Relaxed structures: I4/mmm In(101) on Fm-3m Co2FeGa(111)

4 cells of In(101) on 3 of Co2FeGa(111), with [1-1-1] along [1-21]; the film is strained by +4.7% and +4.0% in the plane and −7.4% along its normal. The learned potential PET-MAD placed the film on the substrate, for up to three pairs of terminations. DFT then relaxed up to 6 Å on each side of the interface, with the rest of the substrate held and the rest of the film rigid, and the same atoms of each slab alone.

The interface (Co24Fe12Ga12In20), relaxed in r2SCAN+rVV10:
68
Lattice="0 6.9235 0 -5.9959 -3.4617 0 0 0 38.4" pbc="T T F"
Ga -3.997 -2.308 7.154
Ga -1.999 1.154 7.154
Ga 0 4.616 7.154
Co -1.999 -1.154 7.97
Co -3.997 2.308 7.97
Co 0 2.308 7.97
Fe -3.997 0 8.786
Fe 0 0 8.786
Fe -1.999 3.462 8.786
Co -3.997 -2.308 9.602
Co -1.999 1.154 9.602
Co 0 4.616 9.602
Ga -1.999 -1.154 10.418
Ga -3.997 2.308 10.418
Ga 0 2.308 10.418
Co -3.997 0 11.234
Co 0 0 11.234
Co -1.999 3.462 11.234
Fe -3.997 -2.308 12.05
Fe -1.999 1.154 12.05
Fe 0 4.616 12.05
Co -1.999 -1.154 12.866
Co -3.997 2.308 12.866
Co 0 2.308 12.866
Ga -3.997 0 13.682
Ga 0 0 13.682
Ga -1.999 3.462 13.682
Co -3.998 -2.308 14.519
Co -2 1.154 14.473
Co -0.001 4.616 14.519
Fe -2 -1.154 15.318
Fe -3.998 2.308 15.318
Fe 0 2.309 15.318
Co -4.014 -0.009 16.144
Co -5.98 3.452 16.143
Co -1.999 3.48 16.144
Ga -2 1.154 16.837
Ga -3.998 -2.307 16.981
Ga -0.001 4.616 16.982
Co -2 -1.132 17.785
Co -3.981 2.298 17.785
Co -0.02 2.298 17.787
Fe -4.032 -0.019 18.588
Fe -5.963 3.442 18.586
Fe -1.999 3.501 18.586
Co -1.997 1.154 19.145
Co -4.002 -2.309 19.447
Co -0.001 4.619 19.451
In -2.001 -0.96 20.475
In -3.832 2.206 20.472
In -0.175 2.222 20.477
In -4.014 -2.311 22.198
In -0.002 4.629 22.25
In -2.062 -0.675 23.703
In -0.411 2.025 23.71
In -3.571 2.109 23.718
In -5.03 -0.587 26.24
In -2.032 1.144 26.24
In -5.03 2.875 26.24
In -2.032 4.605 26.24
In -4.039 -2.311 28.709
In -1.041 -0.58 28.709
In -4.039 1.151 28.709
In -1.041 2.882 28.709
In -3.047 -0.565 31.303
In -0.049 1.166 31.303
In -3.047 2.896 31.303
In -0.049 4.627 31.303

The strained slab of I4/mmm In(101) alone (In20), relaxed in r2SCAN+rVV10:
20
Lattice="0 6.9235 0 -5.9959 -3.4617 0 0 0 24" pbc="T T F"
In -3.98 1.162 6.983
In -0.982 2.893 6.983
In -3.98 4.624 6.983
In -0.982 6.355 6.983
In -3.003 -0.588 9.532
In -0.005 1.143 9.532
In -3.003 2.874 9.532
In -0.005 4.605 9.532
In -5.021 -0.597 11.998
In -2.023 1.134 11.998
In -5.021 2.865 11.998
In -2.023 4.596 11.998
In -4.03 -2.321 14.467
In -1.033 -0.59 14.467
In -4.03 1.141 14.467
In -1.033 2.872 14.467
In -3.038 -0.575 17.061
In -0.04 1.156 17.061
In -3.038 2.887 17.061
In -0.04 4.617 17.061
